Relaxed surfaces of Sc3Si2 (P4/mbm)

Miller indices refer to the conventional cell with roughly a = 7.0 Å, c = 3.9 Å. A slab's termination, or an adsorbate's site, needn't be the most stable one. Unless it was free, the lattice is the bulk crystal's, which may come from another functional.

A (211) slab with Sc2Si2 beyond the crystal's formula (Sc29Si20), relaxed in PBE:
49
Lattice="8.0481 0 0 -3.8213 9.8133 0 0 0 25.5641" pbc="T T F"
Si 4.591 2.516 7.511
Sc 3.816 5.233 7.631
Si -2.311 9.723 7.62
Sc -1.216 3.923 7.82
Sc 6.854 0.687 7.93
Si 1.106 5.351 8.144
Sc -1.014 7.226 8.068
Si 4.281 7.946 8.194
Sc 1.779 2.587 8.388
Sc 3.818 0.336 8.973
Sc 2.031 7.63 9.799
Si -0.426 2.364 10.003
Si 2.63 4.821 10.033
Sc 4.862 3.112 10.299
Sc 4.966 6.355 10.318
Sc -2.947 9.617 10.444
Si 6.128 0.506 10.611
Si -0.715 7.902 10.631
Sc -0.145 5.059 10.739
Sc 1.898 2.653 11.594
Sc 3.914 0.232 12.338
Si 0.766 7.229 12.417
Si 5.732 4.752 12.482
Sc 2.957 5.501 12.727
Sc 7.002 2.176 12.837
Sc 3.069 8.745 12.782
Si 1.145 0.448 13.147
Si 4.227 2.925 13.082
Sc -2.004 7.445 13.226
Sc 0.012 5.024 13.97
Sc 2.056 2.618 14.825
Si -1.195 9.588 14.933
Si 3.83 7.171 14.953
Sc 1.037 7.874 15.12
Sc 4.993 1.322 15.246
Sc 5.097 4.565 15.265
Si -0.719 2.856 15.531
Si 2.337 5.313 15.561
Sc 7.927 0.047 15.765
Sc -1.908 7.341 16.591
Sc 0.132 5.09 17.176
Si 0.805 2.326 17.42
Si 1.856 9.544 17.37
Sc 2.925 0.451 17.496
Sc 3.104 6.99 17.634
Sc 3.126 3.754 17.744
Sc 6.143 2.444 17.933
Si 0.4 7.767 17.944
Si 5.368 5.161 18.053

A (211) slab with ScSi2 beyond the crystal's formula (Sc25Si18), relaxed in PBE:
43
Lattice="8.0481 0 0 -3.8213 9.8133 0 0 0 26.3085" pbc="T T F"
Sc -0.011 4.999 7.759
Si 1.542 3.195 8.898
Si 0.722 7.271 9.045
Si 5.697 4.742 9.121
Sc 3.75 0.208 9.178
Sc 2.975 8.775 9.447
Sc 2.943 5.475 9.509
Sc 7.073 2.246 9.621
Si 1.068 0.352 9.725
Si 4.237 2.92 9.77
Sc -2.035 7.38 9.974
Sc 0.03 5.017 10.687
Sc 2.053 2.593 11.559
Si 3.81 7.164 11.579
Si -1.184 9.614 11.619
Sc 4.97 1.285 11.842
Sc 1.048 7.883 11.863
Sc 5.095 4.566 11.98
Si -0.752 2.83 12.257
Si 2.326 5.315 12.25
Sc 7.928 0.023 12.357
Sc -1.911 7.423 13.154
Sc 0.12 5.01 13.952
Si 0.752 2.204 14.052
Si 1.901 9.532 14.058
Sc 2.953 0.468 14.329
Sc 3.179 6.964 14.445
Sc 3.078 3.748 14.466
Sc 5.995 2.44 14.75
Si 5.411 5.233 14.69
Si 0.417 7.682 14.73
Sc 8.018 0.017 15.622
Sc -1.787 7.467 16.335
Si 3.811 2.114 16.538
Si -1.068 4.682 16.584
Sc 0.975 2.787 16.687
Sc 1.284 9.372 16.799
Sc 1.252 6.072 16.861
Sc 4.298 4.825 17.131
Si 2.351 0.291 17.188
Si 3.505 7.576 17.264
Si 6.506 1.838 17.41
Sc 0.011 0.034 18.549

A (211) slab with Sc2 beyond the crystal's formula (Sc29Si18), relaxed in PBE:
47
Lattice="8.0481 0 0 -3.8213 9.8133 0 0 0 25.5641" pbc="T T F"
Si 0.719 7.261 7.524
Sc 3.859 0.326 7.645
Sc 3.014 8.684 7.813
Sc 2.902 5.461 7.967
Si 1.134 0.36 8.128
Sc 7.053 2.083 8.102
Si 4.443 3.05 8.2
Sc -1.998 7.527 8.414
Sc -0.051 5.124 9.079
Sc 2.037 2.641 9.77
Si 3.822 7.138 9.978
Si -1.168 9.635 10.042
Sc 4.958 1.363 10.329
Sc 1.044 7.901 10.297
Sc 5.046 4.581 10.483
Si -0.721 2.859 10.635
Si 2.268 5.299 10.626
Sc 7.914 0.03 10.723
Sc -1.915 7.423 11.566
Sc 0.076 5.003 12.34
Si 0.77 2.187 12.417
Si 1.916 9.525 12.481
Sc 2.948 0.469 12.731
Sc 3.069 3.712 12.782
Sc 3.19 6.954 12.834
Si 5.367 5.237 13.147
Si 0.4 7.711 13.083
Sc 6.061 2.42 13.224
Sc 0.004 0 13.998
Sc -1.777 7.394 14.841
Si 3.869 2.124 14.938
Si -1.19 4.564 14.929
Sc 1.091 2.842 15.081
Sc 1.179 6.06 15.236
Sc 1.272 9.335 15.267
Si 3.484 7.602 15.522
Si 2.315 0.285 15.586
Sc 4.1 4.783 15.794
Sc 6.188 2.3 16.485
Sc -3.734 9.71 17.151
Si 1.695 4.373 17.364
Si 5.003 7.064 17.436
Sc -0.915 5.34 17.462
Sc 3.236 1.963 17.597
Sc -0.698 8.553 17.751
Sc 2.279 7.097 17.919
Si 5.418 0.162 18.04

A (211) slab with Sc beyond the crystal's formula (Sc31Si20), relaxed in PBE:
51
Lattice="8.0481 0 0 -3.8213 9.8133 0 0 0 27.1625" pbc="T T F"
Sc 3.61 5.358 7.579
Si 6.508 0.1 8.293
Sc 5.759 2.805 8.447
Si -0.442 7.332 8.398
Sc 0.692 1.576 8.609
Si 3.009 3.055 8.812
Si -1.989 5.541 8.815
Sc -3.12 8.159 8.769
Sc 0.775 4.81 8.914
Sc 3.7 0.223 9.204
Sc 1.943 7.658 9.66
Sc 3.886 5.246 10.656
Si 4.556 2.423 10.84
Si -2.317 9.808 10.811
Sc 6.767 0.705 11.09
Sc -1.187 3.957 11.122
Sc -1.016 7.24 11.221
Si 4.222 7.938 11.43
Sc 1.776 2.677 11.511
Si 1.153 5.499 11.471
Sc 3.8 0.288 12.393
Sc 2.017 7.656 13.12
Si 2.666 4.834 13.249
Si -0.406 2.368 13.27
Sc 4.878 3.107 13.528
Sc 4.979 6.355 13.581
Sc -2.967 9.603 13.634
Si 6.138 0.529 13.892
Si -0.756 7.876 13.913
Sc -0.106 5.055 14.042
Sc 1.932 2.609 14.769
Sc 3.956 0.22 15.651
Si 5.737 4.772 15.733
Si 0.758 7.212 15.692
Sc 2.927 5.471 15.942
Sc 3.098 8.753 16.04
Sc 7.013 2.192 16.073
Si 1.176 0.474 16.323
Si 4.228 2.903 16.352
Sc -1.976 7.464 16.507
Sc -0.033 5.052 17.503
Sc 2.032 2.674 17.958
Sc 1.135 7.9 18.249
Si 3.899 7.169 18.348
Sc 5.03 4.552 18.394
Si -1.098 9.656 18.351
Sc 5.04 1.321 18.553
Sc -0.027 0.092 18.715
Si 2.352 5.378 18.764
Si -0.776 2.797 18.869
Sc -1.699 7.352 19.584

A (211) slab with Sc2Si4 beyond the crystal's formula (Sc29Si22), relaxed in PBE:
51
Lattice="8.0481 0 0 -3.8213 9.8133 0 0 0 27.1625" pbc="T T F"
Si 3.738 5.383 8.112
Si 6.524 0.124 8.309
Sc 5.749 2.843 8.392
Si -0.465 7.321 8.384
Sc 0.716 1.579 8.614
Sc -3.146 8.081 8.671
Sc 0.89 4.833 8.836
Si 3.065 3.079 8.901
Si -1.928 5.524 9.018
Sc 3.752 0.19 9.172
Sc 1.972 7.605 9.608
Si -2.311 9.799 10.736
Si 4.567 2.454 10.833
Sc 3.949 5.22 10.839
Sc 6.778 0.695 11.071
Sc -1.155 3.941 11.111
Sc -1.022 7.229 11.201
Si 1.165 5.477 11.45
Si 4.223 7.938 11.389
Sc 1.784 2.672 11.547
Sc 3.8 0.281 12.364
Sc 2.024 7.656 13.098
Si -0.402 2.36 13.288
Si 2.643 4.827 13.29
Sc 4.874 3.106 13.569
Sc 4.979 6.355 13.581
Sc -2.964 9.605 13.593
Si 6.134 0.537 13.875
Si -0.732 7.883 13.873
Sc -0.113 5.055 14.065
Sc 1.932 2.616 14.799
Sc 3.947 0.225 15.615
Si 0.745 7.234 15.713
Si 5.736 4.773 15.774
Sc 2.933 5.482 15.962
Sc 7.002 2.202 16.091
Sc 3.066 8.77 16.051
Si 1.165 0.444 16.33
Sc -2.038 7.49 16.323
Si 4.221 2.911 16.426
Sc -0.061 5.106 17.554
Sc 1.98 2.707 17.991
Si 3.839 7.186 18.145
Sc 1.021 7.877 18.327
Si -1.154 9.631 18.261
Sc 5.016 1.318 18.549
Sc 5.057 4.629 18.491
Sc -0.017 0.055 18.771
Si 2.375 5.389 18.778
Si -0.792 2.774 18.854
Si -1.827 7.328 19.051

A (211) slab with Sc3 beyond the crystal's formula (Sc27Si16), relaxed in PBE:
43
Lattice="8.0481 0 0 -3.8213 9.8133 0 0 0 26.3085" pbc="T T F"
Sc -0.215 5.223 7.71
Sc 1.802 2.667 8.316
Si 0.739 7.296 9.096
Si 5.665 4.793 9.186
Sc 3.834 0.187 9.258
Sc 3.007 8.789 9.433
Sc 2.912 5.477 9.497
Si 1.097 0.414 9.647
Sc 6.976 2.278 9.631
Si 4.179 2.899 9.667
Sc -2.039 7.426 9.997
Sc 0.007 5.032 10.666
Sc 2.013 2.588 11.485
Si 3.802 7.161 11.571
Si -1.171 9.601 11.65
Sc 4.978 1.318 11.906
Sc 1.058 7.897 11.886
Sc 5.094 4.58 11.979
Si 2.31 5.301 12.226
Sc 7.925 0.023 12.325
Si -0.759 2.849 12.263
Sc -1.911 7.423 13.154
Si 0.759 2.184 14.046
Sc 0.123 5.011 13.983
Si 1.916 9.546 14.083
Sc 2.954 0.453 14.329
Sc 3.07 3.716 14.403
Sc 3.169 6.95 14.422
Si 5.398 5.245 14.659
Si 0.425 7.686 14.738
Sc 6.035 2.446 14.824
Sc 8.041 0.001 15.642
Sc -1.782 7.42 16.311
Si 3.87 2.134 16.641
Sc 1.072 2.756 16.678
Si -1.097 4.619 16.661
Sc 1.315 9.37 16.811
Sc 1.22 6.057 16.875
Si 2.384 0.241 17.122
Sc 4.214 4.846 17.05
Si 3.487 7.551 17.212
Sc 6.247 2.366 17.993
Sc -3.606 9.624 18.599
